Relaxed crystal structures

MgMo2O7 (P21/c), relaxed in HSE06:
{"group": "P2_1/c", "cell": {"a": 8.124, "b": 5.722, "c": 15.389, "beta": 114.68}, "sites": [["Mg", "4e", 0.0073, 0.1266, 0.4086], ["Mo", "4e", 0.2444, 0.6261, 0.3594], ["Mo", "4e", 0.2918, 0.1356, 0.1228], ["O", "4e", 0.1287, 0.6159, 0.2373], ["O", "4e", 0.1429, 0.134, 0.5607], ["O", "4e", 0.1782, 0.6258, 0.5915], ["O", "4e", 0.1834, 0.1103, 0.9099], ["O", "4e", 0.1828, 0.6243, 0.8999], ["O", "4e", 0.3512, 0.1751, 0.2404], ["O", "4e", 0.4941, 0.6291, 0.3961]]}

Mg8Mo16O55Te (P1), relaxed in HSE06:
{"group": "P1", "cell": {"a": 8.111, "b": 11.494, "c": 15.454, "alpha": 89.76, "beta": 114.54, "gamma": 89.93}, "sites": [["Mg", "1a", 0.0073, 0.0633, 0.4086], ["Mg", "1a", 1.0018, 0.3127, 0.0949], ["Mg", "1a", 1.0007, 0.4367, 0.5947], ["Mg", "1a", 0.0093, 0.185, 0.9086], ["Mg", "1a", 0.0131, 0.5638, 0.4121], ["Mg", "1a", 0.9995, 0.8084, 0.0925], ["Mg", "1a", 0.9974, 0.936, 0.5919], ["Mg", "1a", 0.0127, 0.6843, 0.9102], ["Mo", "1a", 0.2503, 0.3165, 0.3624], ["Mo", "1a", 0.7647, 0.061, 0.1409], ["Mo", "1a", 0.7609, 0.1865, 0.6426], ["Mo", "1a", 0.2503, 0.4347, 0.8613], ["Mo", "1a", 0.249, 0.8111, 0.3594], ["Mo", "1a", 0.7628, 0.562, 0.1445], ["Mo", "1a", 0.7623, 0.6866, 0.644], ["Mo", "1a", 0.2487, 0.9353, 0.8591], ["Mo", "1a", 0.298, 0.0593, 0.1135], ["Mo", "1a", 0.7136, 0.3229, 0.3816], ["Mo", "1a", 0.7153, 0.4298, 0.8807], ["Mo", "1a", 0.2954, 0.18, 0.6223], ["Mo", "1a", 0.2968, 0.5637, 0.1235], ["Mo", "1a", 0.7145, 0.8134, 0.3818], ["Mo", "1a", 0.7143, 0.9298, 0.8787], ["Mo", "1a", 0.2983, 0.6818, 0.626], ["Te", "1a", 0.4036, 0.0711, 0.2877], ["O", "1a", 0.136, 0.3161, 0.2406], ["O", "1a", 0.8662, 0.0559, 0.263], ["O", "1a", 0.8723, 0.1896, 0.7643], ["O", "1a", 0.1385, 0.4406, 0.7398], ["O", "1a", 0.1382, 0.8049, 0.2375], ["O", "1a", 0.8754, 0.559, 0.2661], ["O", "1a", 0.8753, 0.6903, 0.7656], ["O", "1a", 0.1352, 0.9407, 0.7377], ["O", "1a", 0.1464, 0.066, 0.5597], ["O", "1a", 0.8643, 0.3147, 0.9432], ["O", "1a", 0.8651, 0.4351, 0.4446], ["O", "1a", 0.1519, 0.1778, 0.0617], ["O", "1a", 0.1525, 0.5664, 0.5644], ["O", "1a", 0.8617, 0.8143, 0.941], ["O", "1a", 0.858, 0.9319, 0.4407], ["O", "1a", 0.1476, 0.6787, 0.0612], ["O", "1a", 0.1828, 0.3109, 0.5933], ["O", "1a", 0.8278, 0.0599, 0.9107], ["O", "1a", 0.827, 0.1917, 0.4113], ["O", "1a", 0.1856, 0.433, 0.0908], ["O", "1a", 0.1833, 0.8117, 0.5929], ["O", "1a", 0.8281, 0.56, 0.9115], ["O", "1a", 0.8347, 0.686, 0.4186], ["O", "1a", 0.1865, 0.9298, 0.0841], ["O", "1a", 0.1862, 0.0535, 0.9086], ["O", "1a", 0.8245, 0.3056, 0.5948], ["O", "1a", 0.8264, 0.4441, 0.0957], ["O", "1a", 0.1854, 0.197, 0.4101], ["O", "1a", 0.1882, 0.5529, 0.9104], ["O", "1a", 0.824, 0.8055, 0.5949], ["O", "1a", 0.8338, 0.9436, 0.0941], ["O", "1a", 0.185, 0.6933, 0.4081], ["O", "1a", 0.1852, 0.3104, 0.9005], ["O", "1a", 0.8249, 0.0632, 0.6022], ["O", "1a", 0.8311, 0.1864, 0.1039], ["O", "1a", 0.1852, 0.4383, 0.4037], ["O", "1a", 0.1857, 0.8113, 0.8994], ["O", "1a", 0.8267, 0.5629, 0.6044], ["O", "1a", 0.8237, 0.6859, 0.1029], ["O", "1a", 0.1815, 0.9339, 0.3994], ["O", "1a", 0.6556, 0.3469, 0.2652], ["O", "1a", 0.657, 0.4104, 0.764], ["O", "1a", 0.3552, 0.1576, 0.7392], ["O", "1a", 0.3516, 0.5813, 0.24], ["O", "1a", 0.6603, 0.8248, 0.2646], ["O", "1a", 0.6574, 0.9113, 0.7619], ["O", "1a", 0.3561, 0.6631, 0.7431], ["O", "1a", 0.502, 0.3273, 0.4038], ["O", "1a", 0.5131, 0.0597, 0.0952], ["O", "1a", 0.5102, 0.1846, 0.6036], ["O", "1a", 0.5007, 0.4321, 0.8995], ["O", "1a", 0.5009, 0.803, 0.4016], ["O", "1a", 0.5123, 0.563, 0.1059], ["O", "1a", 0.5122, 0.6847, 0.6069], ["O", "1a", 0.4992, 0.9329, 0.8968]]}

Mg8Mo16O55Te (P1), relaxed in HSEsol:
{"group": "P1", "cell": {"a": 8.078, "b": 11.408, "c": 15.132, "alpha": 89.74, "beta": 114.74, "gamma": 89.89}, "sites": [["Mg", "1a", 0.0073, 0.0633, 0.4086], ["Mg", "1a", -0.0034, 0.3119, 0.0933], ["Mg", "1a", -0.0049, 0.437, 0.5931], ["Mg", "1a", 0.0098, 0.185, 0.9086], ["Mg", "1a", 0.0133, 0.5638, 0.4119], ["Mg", "1a", 0.9943, 0.8079, 0.091], ["Mg", "1a", 0.9919, 0.9364, 0.5903], ["Mg", "1a", 0.0133, 0.6841, 0.9102], ["Mo", "1a", 0.2498, 0.3153, 0.3644], ["Mo", "1a", 0.7601, 0.06, 0.137], ["Mo", "1a", 0.7567, 0.1874, 0.6388], ["Mo", "1a", 0.2496, 0.435, 0.8634], ["Mo", "1a", 0.2486, 0.8112, 0.3617], ["Mo", "1a", 0.7587, 0.5611, 0.1408], ["Mo", "1a", 0.7577, 0.6874, 0.6403], ["Mo", "1a", 0.2483, 0.9358, 0.8613], ["Mo", "1a", 0.2942, 0.0578, 0.1133], ["Mo", "1a", 0.7109, 0.3227, 0.3795], ["Mo", "1a", 0.7131, 0.4302, 0.8787], ["Mo", "1a", 0.2925, 0.1807, 0.6225], ["Mo", "1a", 0.2942, 0.5621, 0.1235], ["Mo", "1a", 0.7114, 0.8134, 0.38], ["Mo", "1a", 0.7121, 0.93, 0.8766], ["Mo", "1a", 0.2953, 0.6823, 0.6266], ["Te", "1a", 0.4034, 0.0697, 0.2914], ["O", "1a", 0.1265, 0.313, 0.2407], ["O", "1a", 0.871, 0.053, 0.2613], ["O", "1a", 0.8782, 0.192, 0.7624], ["O", "1a", 0.1277, 0.4427, 0.7401], ["O", "1a", 0.1294, 0.8046, 0.2377], ["O", "1a", 0.88, 0.5565, 0.2643], ["O", "1a", 0.8805, 0.6921, 0.7637], ["O", "1a", 0.1252, 0.943, 0.7381], ["O", "1a", 0.142, 0.0659, 0.5611], ["O", "1a", 0.8634, 0.3141, 0.9404], ["O", "1a", 0.8637, 0.4357, 0.4414], ["O", "1a", 0.1469, 0.1772, 0.0632], ["O", "1a", 0.1484, 0.5661, 0.5655], ["O", "1a", 0.861, 0.8135, 0.938], ["O", "1a", 0.8564, 0.9328, 0.4378], ["O", "1a", 0.1434, 0.6783, 0.0624], ["O", "1a", 0.1789, 0.3121, 0.5944], ["O", "1a", 0.8265, 0.0605, 0.9073], ["O", "1a", 0.8257, 0.1911, 0.4082], ["O", "1a", 0.1822, 0.431, 0.0914], ["O", "1a", 0.1791, 0.8126, 0.5941], ["O", "1a", 0.8269, 0.5608, 0.9086], ["O", "1a", 0.8336, 0.6858, 0.416], ["O", "1a", 0.1826, 0.9278, 0.0846], ["O", "1a", 0.19, 0.0529, 0.9155], ["O", "1a", 0.8162, 0.3055, 0.5863], ["O", "1a", 0.8187, 0.4443, 0.0875], ["O", "1a", 0.1896, 0.1966, 0.4171], ["O", "1a", 0.1922, 0.5522, 0.9174], ["O", "1a", 0.8156, 0.8056, 0.5871], ["O", "1a", 0.825, 0.9438, 0.0853], ["O", "1a", 0.1875, 0.6938, 0.4139], ["O", "1a", 0.1902, 0.309, 0.9042], ["O", "1a", 0.8151, 0.0623, 0.5968], ["O", "1a", 0.8209, 0.1874, 0.0988], ["O", "1a", 0.1886, 0.4386, 0.4068], ["O", "1a", 0.1903, 0.81, 0.9029], ["O", "1a", 0.817, 0.5622, 0.5989], ["O", "1a", 0.8147, 0.6869, 0.0981], ["O", "1a", 0.186, 0.9352, 0.4039], ["O", "1a", 0.6486, 0.3471, 0.2604], ["O", "1a", 0.6516, 0.4104, 0.7594], ["O", "1a", 0.356, 0.1578, 0.7419], ["O", "1a", 0.3522, 0.5796, 0.2427], ["O", "1a", 0.6521, 0.825, 0.2601], ["O", "1a", 0.6511, 0.9107, 0.7573], ["O", "1a", 0.3562, 0.6629, 0.7462], ["O", "1a", 0.4999, 0.3274, 0.4026], ["O", "1a", 0.5098, 0.0578, 0.0951], ["O", "1a", 0.508, 0.1862, 0.6039], ["O", "1a", 0.4982, 0.4331, 0.8975], ["O", "1a", 0.4991, 0.8006, 0.4014], ["O", "1a", 0.5099, 0.5615, 0.1057], ["O", "1a", 0.5094, 0.6859, 0.6072], ["O", "1a", 0.4969, 0.9338, 0.8952]]}

Mg8Mo16PoO55 (P1), relaxed in HSE06:
{"group": "P1", "cell": {"a": 8.109, "b": 11.505, "c": 15.458, "alpha": 89.76, "beta": 114.52, "gamma": 89.94}, "sites": [["Mg", "1a", 0.0073, 0.0633, 0.4086], ["Mg", "1a", 1.0031, 0.3127, 0.095], ["Mg", "1a", 1.0017, 0.4368, 0.5954], ["Mg", "1a", 0.0098, 0.1849, 0.9088], ["Mg", "1a", 0.0136, 0.5639, 0.4127], ["Mg", "1a", 1.0007, 0.8084, 0.0927], ["Mg", "1a", 0.998, 0.9359, 0.5921], ["Mg", "1a", 0.0136, 0.6842, 0.9105], ["Mo", "1a", 0.251, 0.3174, 0.3628], ["Mo", "1a", 0.7661, 0.061, 0.1409], ["Mo", "1a", 0.7615, 0.1865, 0.6429], ["Mo", "1a", 0.251, 0.4347, 0.8616], ["Mo", "1a", 0.2495, 0.8105, 0.3598], ["Mo", "1a", 0.764, 0.5622, 0.145], ["Mo", "1a", 0.7631, 0.6867, 0.6444], ["Mo", "1a", 0.2493, 0.9352, 0.8592], ["Mo", "1a", 0.2978, 0.0589, 0.1115], ["Mo", "1a", 0.7143, 0.3237, 0.3824], ["Mo", "1a", 0.7159, 0.4298, 0.8808], ["Mo", "1a", 0.2958, 0.1798, 0.6224], ["Mo", "1a", 0.2977, 0.5636, 0.1236], ["Mo", "1a", 0.7153, 0.8123, 0.3827], ["Mo", "1a", 0.715, 0.9295, 0.8787], ["Mo", "1a", 0.299, 0.6819, 0.6266], ["Po", "1a", 0.4096, 0.0707, 0.2914], ["O", "1a", 0.1378, 0.317, 0.2411], ["O", "1a", 0.8653, 0.0556, 0.2632], ["O", "1a", 0.8728, 0.1893, 0.7645], ["O", "1a", 0.1394, 0.4407, 0.7401], ["O", "1a", 0.1394, 0.8042, 0.2379], ["O", "1a", 0.8759, 0.5595, 0.2667], ["O", "1a", 0.8762, 0.6902, 0.7659], ["O", "1a", 0.1357, 0.9408, 0.7379], ["O", "1a", 0.1466, 0.0661, 0.5595], ["O", "1a", 0.8647, 0.3148, 0.9434], ["O", "1a", 0.8663, 0.4353, 0.4455], ["O", "1a", 0.1521, 0.1781, 0.0611], ["O", "1a", 0.1536, 0.5664, 0.5652], ["O", "1a", 0.8623, 0.8141, 0.9411], ["O", "1a", 0.858, 0.9316, 0.441], ["O", "1a", 0.1484, 0.6785, 0.0613], ["O", "1a", 0.1834, 0.3107, 0.5936], ["O", "1a", 0.8283, 0.0595, 0.9106], ["O", "1a", 0.8274, 0.1923, 0.4117], ["O", "1a", 0.1866, 0.433, 0.0908], ["O", "1a", 0.1839, 0.8117, 0.5932], ["O", "1a", 0.8287, 0.5598, 0.9116], ["O", "1a", 0.8363, 0.6856, 0.4203], ["O", "1a", 0.1879, 0.9287, 0.0838], ["O", "1a", 0.187, 0.0533, 0.9087], ["O", "1a", 0.8253, 0.3056, 0.5953], ["O", "1a", 0.828, 0.4443, 0.0965], ["O", "1a", 0.186, 0.1972, 0.4098], ["O", "1a", 0.189, 0.5528, 0.9107], ["O", "1a", 0.8247, 0.8055, 0.5954], ["O", "1a", 0.8361, 0.9437, 0.0946], ["O", "1a", 0.1848, 0.6932, 0.4084], ["O", "1a", 0.1855, 0.3105, 0.9005], ["O", "1a", 0.8254, 0.0634, 0.6022], ["O", "1a", 0.8333, 0.1866, 0.1047], ["O", "1a", 0.185, 0.4386, 0.4041], ["O", "1a", 0.1862, 0.8112, 0.8993], ["O", "1a", 0.8275, 0.5631, 0.6048], ["O", "1a", 0.825, 0.6859, 0.1034], ["O", "1a", 0.182, 0.9337, 0.3994], ["O", "1a", 0.6566, 0.3481, 0.2661], ["O", "1a", 0.6575, 0.4102, 0.7641], ["O", "1a", 0.3553, 0.1572, 0.7391], ["O", "1a", 0.352, 0.5811, 0.2401], ["O", "1a", 0.6614, 0.8226, 0.2656], ["O", "1a", 0.6583, 0.9108, 0.762], ["O", "1a", 0.3566, 0.6635, 0.7436], ["O", "1a", 0.5031, 0.3293, 0.405], ["O", "1a", 0.515, 0.0595, 0.0944], ["O", "1a", 0.5107, 0.1845, 0.6038], ["O", "1a", 0.5015, 0.4321, 0.8998], ["O", "1a", 0.5017, 0.801, 0.4027], ["O", "1a", 0.5133, 0.563, 0.1062], ["O", "1a", 0.513, 0.6847, 0.6075], ["O", "1a", 0.4998, 0.9326, 0.8967]]}

Mg8Mo16O55Te (P1), relaxed in HSE06:
{"group": "P1", "cell": {"a": 9.947, "b": 11.486, "c": 15.449, "alpha": 89.73, "beta": 109.66, "gamma": 54.62}, "sites": [["Mg", "1a", 0.0073, 0.0597, 0.4086], ["Mg", "1a", 0.9876, 0.3185, 0.0903], ["Mg", "1a", 0.9744, 0.4492, 0.5874], ["Mg", "1a", -0.0098, 0.1904, 0.9036], ["Mg", "1a", -0.0208, 0.5749, 0.4032], ["Mg", "1a", 0.9786, 0.8204, 0.0883], ["Mg", "1a", 0.9875, 0.9434, 0.5901], ["Mg", "1a", -0.0026, 0.6861, 0.9066], ["Mo", "1a", 0.233, 0.2038, 0.3581], ["Mo", "1a", 0.7508, 0.1884, 0.1417], ["Mo", "1a", 0.741, 0.3147, 0.6376], ["Mo", "1a", 0.2302, 0.3197, 0.8548], ["Mo", "1a", 0.2319, 0.6917, 0.3551], ["Mo", "1a", 0.7414, 0.6899, 0.1348], ["Mo", "1a", 0.7464, 0.8161, 0.6398], ["Mo", "1a", 0.2337, 0.819, 0.8568], ["Mo", "1a", 0.2776, 0.9202, 0.1092], ["Mo", "1a", 0.6974, 0.4617, 0.3769], ["Mo", "1a", 0.6961, 0.0823, 0.8739], ["Mo", "1a", 0.2817, 0.0433, 0.6216], ["Mo", "1a", 0.2827, 0.4233, 0.1203], ["Mo", "1a", 0.6956, 0.9795, 0.3768], ["Mo", "1a", 0.6985, 0.5818, 0.8763], ["Mo", "1a", 0.2765, 0.5399, 0.6182], ["Te", "1a", 0.3891, 0.8771, 0.2837], ["O", "1a", 0.1196, 0.2559, 0.2363], ["O", "1a", 0.8673, 0.1263, 0.2633], ["O", "1a", 0.8512, 0.2649, 0.7593], ["O", "1a", 0.1138, 0.3844, 0.7334], ["O", "1a", 0.1182, 0.7467, 0.2332], ["O", "1a", 0.8413, 0.6352, 0.257], ["O", "1a", 0.862, 0.7602, 0.7614], ["O", "1a", 0.1235, 0.8784, 0.7352], ["O", "1a", 0.1225, 0.5053, 0.5553], ["O", "1a", 0.8473, 0.3917, 0.9382], ["O", "1a", 0.8528, 0.0102, 0.44], ["O", "1a", 0.1335, 0.1119, 0.0573], ["O", "1a", 0.1412, 0.9958, 0.5601], ["O", "1a", 0.8444, 0.893, 0.9369], ["O", "1a", 0.8346, 0.5144, 0.4357], ["O", "1a", 0.131, 0.6133, 0.0576], ["O", "1a", 0.1615, 0.2316, 0.5887], ["O", "1a", 0.8085, 0.1565, 0.9065], ["O", "1a", 0.8244, 0.2734, 0.4145], ["O", "1a", 0.1741, 0.3461, 0.0871], ["O", "1a", 0.1683, 0.7265, 0.5887], ["O", "1a", 0.8119, 0.6552, 0.9065], ["O", "1a", 0.8033, 0.7923, 0.4059], ["O", "1a", 0.1641, 0.8481, 0.0805], ["O", "1a", 0.1723, 0.467, 0.9057], ["O", "1a", 0.8002, 0.4055, 0.5889], ["O", "1a", 0.8104, 0.0397, 0.092], ["O", "1a", 0.1778, 0.1103, 0.4085], ["O", "1a", 0.1665, 0.9706, 0.9043], ["O", "1a", 0.8107, 0.9015, 0.5907], ["O", "1a", 0.8144, 0.5374, 0.0883], ["O", "1a", 0.1596, 0.6116, 0.4016], ["O", "1a", 0.1662, 0.2276, 0.8948], ["O", "1a", 0.8126, 0.1569, 0.5995], ["O", "1a", 0.8136, 0.2803, 0.1002], ["O", "1a", 0.1583, 0.3613, 0.3965], ["O", "1a", 0.1714, 0.7258, 0.8971], ["O", "1a", 0.8031, 0.6628, 0.5979], ["O", "1a", 0.8039, 0.7851, 0.0972], ["O", "1a", 0.175, 0.8445, 0.3984], ["O", "1a", 0.3342, 0.4146, 0.2367], ["O", "1a", 0.6382, 0.0324, 0.2604], ["O", "1a", 0.6414, 0.0913, 0.7572], ["O", "1a", 0.3364, 0.4882, 0.7351], ["O", "1a", 0.6435, 0.5003, 0.2598], ["O", "1a", 0.6379, 0.5926, 0.7593], ["O", "1a", 0.3393, 0.9949, 0.7386], ["O", "1a", 0.4841, 0.0936, 0.3988], ["O", "1a", 0.5004, 0.3168, 0.1045], ["O", "1a", 0.4903, 0.4338, 0.5986], ["O", "1a", 0.4805, 0.1911, 0.8913], ["O", "1a", 0.4829, 0.5535, 0.3956], ["O", "1a", 0.49, 0.8113, 0.0887], ["O", "1a", 0.4966, 0.943, 0.6036], ["O", "1a", 0.4843, 0.6927, 0.8956]]}

Mg7PtMo16O56 (P1), relaxed in HSE06:
{"group": "P1", "cell": {"a": 8.083, "b": 11.391, "c": 15.632, "alpha": 90.53, "beta": 114.89, "gamma": 89.62}, "sites": [["Pt", "1a", 0.0102, 0.0595, 0.4163], ["Mg", "1a", 0.9867, 0.3158, 0.0838], ["Mg", "1a", 0.9903, 0.4342, 0.5927], ["Mg", "1a", 0.0111, 0.1864, 0.9063], ["Mg", "1a", 0.0044, 0.5594, 0.4079], ["Mg", "1a", 0.9887, 0.8165, 0.0863], ["Mg", "1a", 1.002, 0.9381, 0.605], ["Mg", "1a", 0.0121, 0.684, 0.9072], ["Mo", "1a", 0.2318, 0.3027, 0.351], ["Mo", "1a", 0.744, 0.0673, 0.1126], ["Mo", "1a", 0.7564, 0.1889, 0.6421], ["Mo", "1a", 0.2473, 0.4321, 0.8576], ["Mo", "1a", 0.239, 0.8156, 0.3585], ["Mo", "1a", 0.7575, 0.5684, 0.1426], ["Mo", "1a", 0.7576, 0.6891, 0.6412], ["Mo", "1a", 0.2431, 0.9276, 0.8655], ["Mo", "1a", 0.2934, 0.0699, 0.1208], ["Mo", "1a", 0.7102, 0.309, 0.383], ["Mo", "1a", 0.7061, 0.4347, 0.8691], ["Mo", "1a", 0.3173, 0.1949, 0.6541], ["Mo", "1a", 0.2916, 0.5678, 0.1229], ["Mo", "1a", 0.7144, 0.822, 0.3856], ["Mo", "1a", 0.7101, 0.9305, 0.8765], ["Mo", "1a", 0.2916, 0.6779, 0.625], ["O", "1a", 0.1208, 0.3057, 0.2307], ["O", "1a", 0.8879, 0.057, 0.2266], ["O", "1a", 0.8879, 0.1978, 0.7612], ["O", "1a", 0.1215, 0.4366, 0.7376], ["O", "1a", 0.1246, 0.817, 0.2385], ["O", "1a", 0.8651, 0.5604, 0.2636], ["O", "1a", 0.8827, 0.6961, 0.7609], ["O", "1a", 0.1044, 0.9217, 0.7473], ["O", "1a", 0.1958, 0.065, 0.6301], ["O", "1a", 0.8608, 0.3223, 0.9325], ["O", "1a", 0.85, 0.4302, 0.44], ["O", "1a", 0.1385, 0.1826, 0.0578], ["O", "1a", 0.1429, 0.5639, 0.5579], ["O", "1a", 0.8651, 0.8154, 0.935], ["O", "1a", 0.8713, 0.9379, 0.4503], ["O", "1a", 0.1382, 0.6808, 0.0607], ["O", "1a", 0.1719, 0.3084, 0.5951], ["O", "1a", 0.8187, 0.064, 0.8977], ["O", "1a", 0.8378, 0.1799, 0.4204], ["O", "1a", 0.1825, 0.4349, 0.0922], ["O", "1a", 0.1768, 0.8095, 0.5959], ["O", "1a", 0.8188, 0.5661, 0.9024], ["O", "1a", 0.8244, 0.6892, 0.4133], ["O", "1a", 0.1822, 0.9372, 0.0963], ["O", "1a", 0.1835, 0.0486, 0.9147], ["O", "1a", 0.8023, 0.3057, 0.5844], ["O", "1a", 0.8241, 0.4517, 0.093], ["O", "1a", 0.1609, 0.1808, 0.3934], ["O", "1a", 0.1829, 0.5489, 0.9086], ["O", "1a", 0.8093, 0.8065, 0.5866], ["O", "1a", 0.7949, 0.948, 0.0552], ["O", "1a", 0.1795, 0.6917, 0.4017], ["O", "1a", 0.1967, 0.3068, 0.9016], ["O", "1a", 0.8123, 0.0618, 0.6006], ["O", "1a", 0.7901, 0.198, 0.0725], ["O", "1a", 0.1696, 0.4264, 0.3938], ["O", "1a", 0.2071, 0.8026, 0.9157], ["O", "1a", 0.8188, 0.5638, 0.6], ["O", "1a", 0.8193, 0.6957, 0.1058], ["O", "1a", 0.175, 0.9369, 0.4064], ["O", "1a", 0.3616, 0.0967, 0.2369], ["O", "1a", 0.66, 0.3243, 0.2684], ["O", "1a", 0.6489, 0.4168, 0.7529], ["O", "1a", 0.3991, 0.2214, 0.7716], ["O", "1a", 0.3506, 0.5897, 0.2388], ["O", "1a", 0.6607, 0.8426, 0.2713], ["O", "1a", 0.6439, 0.9038, 0.7608], ["O", "1a", 0.3459, 0.6535, 0.7396], ["O", "1a", 0.4855, 0.3033, 0.3923], ["O", "1a", 0.5013, 0.0633, 0.0974], ["O", "1a", 0.5107, 0.1845, 0.6163], ["O", "1a", 0.4979, 0.4416, 0.8929], ["O", "1a", 0.4911, 0.8205, 0.3965], ["O", "1a", 0.5061, 0.5669, 0.1039], ["O", "1a", 0.5068, 0.6839, 0.6073], ["O", "1a", 0.4857, 0.9366, 0.8874]]}

Mg7PtMo16O56 (P1), relaxed in HSE06:
{"group": "P1", "cell": {"a": 8.158, "b": 11.526, "c": 15.417, "alpha": 90.57, "beta": 114.58, "gamma": 89.08}, "sites": [["Pt", "1a", -0.0028, 0.0698, 0.3976], ["Mg", "1a", 0.9975, 0.3133, 0.0961], ["Mg", "1a", 0.9976, 0.4385, 0.5931], ["Mg", "1a", 0.0069, 0.1848, 0.9091], ["Mg", "1a", 0.0047, 0.57, 0.4078], ["Mg", "1a", 0.9885, 0.8125, 0.0884], ["Mg", "1a", 0.9851, 0.9323, 0.5907], ["Mg", "1a", 0.0082, 0.6828, 0.9107], ["Mo", "1a", 0.2686, 0.3393, 0.3596], ["Mo", "1a", 0.7501, 0.0668, 0.1359], ["Mo", "1a", 0.7652, 0.1907, 0.6423], ["Mo", "1a", 0.2476, 0.4323, 0.8616], ["Mo", "1a", 0.2218, 0.8189, 0.3549], ["Mo", "1a", 0.7546, 0.5665, 0.1388], ["Mo", "1a", 0.7533, 0.6807, 0.6467], ["Mo", "1a", 0.2431, 0.9326, 0.8587], ["Mo", "1a", 0.2909, 0.064, 0.1205], ["Mo", "1a", 0.7282, 0.324, 0.3693], ["Mo", "1a", 0.7131, 0.4321, 0.8826], ["Mo", "1a", 0.2866, 0.183, 0.6057], ["Mo", "1a", 0.2929, 0.5665, 0.1228], ["Mo", "1a", 0.683, 0.803, 0.3758], ["Mo", "1a", 0.7059, 0.9304, 0.8753], ["Mo", "1a", 0.2895, 0.6843, 0.6243], ["O", "1a", 0.1278, 0.3057, 0.2425], ["O", "1a", 0.8608, 0.0644, 0.259], ["O", "1a", 0.8787, 0.1958, 0.7643], ["O", "1a", 0.1357, 0.4388, 0.7395], ["O", "1a", 0.1113, 0.8061, 0.2336], ["O", "1a", 0.8718, 0.5666, 0.2602], ["O", "1a", 0.8623, 0.677, 0.7687], ["O", "1a", 0.1305, 0.9425, 0.7373], ["O", "1a", 0.1314, 0.0687, 0.5403], ["O", "1a", 0.8631, 0.3166, 0.9427], ["O", "1a", 0.8799, 0.4306, 0.4385], ["O", "1a", 0.1397, 0.1792, 0.0612], ["O", "1a", 0.1411, 0.5713, 0.5616], ["O", "1a", 0.8581, 0.8174, 0.939], ["O", "1a", 0.8204, 0.9077, 0.4506], ["O", "1a", 0.1413, 0.6806, 0.0608], ["O", "1a", 0.18, 0.3157, 0.5868], ["O", "1a", 0.8151, 0.0611, 0.9036], ["O", "1a", 0.8255, 0.1867, 0.4063], ["O", "1a", 0.1849, 0.4354, 0.0958], ["O", "1a", 0.1787, 0.8161, 0.5926], ["O", "1a", 0.8239, 0.5615, 0.9158], ["O", "1a", 0.7952, 0.671, 0.4047], ["O", "1a", 0.1795, 0.934, 0.0921], ["O", "1a", 0.1809, 0.0493, 0.911], ["O", "1a", 0.8223, 0.3083, 0.5916], ["O", "1a", 0.8215, 0.4475, 0.0909], ["O", "1a", 0.2597, 0.2345, 0.4346], ["O", "1a", 0.1837, 0.5494, 0.9126], ["O", "1a", 0.8229, 0.8018, 0.6079], ["O", "1a", 0.8181, 0.9488, 0.0885], ["O", "1a", 0.1527, 0.7119, 0.409], ["O", "1a", 0.1879, 0.3078, 0.9007], ["O", "1a", 0.8303, 0.0667, 0.6021], ["O", "1a", 0.8103, 0.1901, 0.096], ["O", "1a", 0.1989, 0.4669, 0.3933], ["O", "1a", 0.1798, 0.8077, 0.8956], ["O", "1a", 0.8186, 0.5606, 0.6014], ["O", "1a", 0.8084, 0.6896, 0.0951], ["O", "1a", 0.17, 0.9537, 0.3898], ["O", "1a", 0.3569, 0.0851, 0.238], ["O", "1a", 0.6922, 0.3414, 0.2548], ["O", "1a", 0.6565, 0.415, 0.7652], ["O", "1a", 0.3334, 0.1512, 0.7193], ["O", "1a", 0.3539, 0.5892, 0.24], ["O", "1a", 0.6416, 0.8364, 0.2617], ["O", "1a", 0.6476, 0.9061, 0.7586], ["O", "1a", 0.3464, 0.6656, 0.7414], ["O", "1a", 0.5103, 0.3445, 0.3775], ["O", "1a", 0.5022, 0.0646, 0.0984], ["O", "1a", 0.5189, 0.1854, 0.6072], ["O", "1a", 0.4963, 0.4321, 0.899], ["O", "1a", 0.4662, 0.804, 0.3932], ["O", "1a", 0.5059, 0.5635, 0.1039], ["O", "1a", 0.5021, 0.6821, 0.6053], ["O", "1a", 0.4923, 0.933, 0.8947]]}
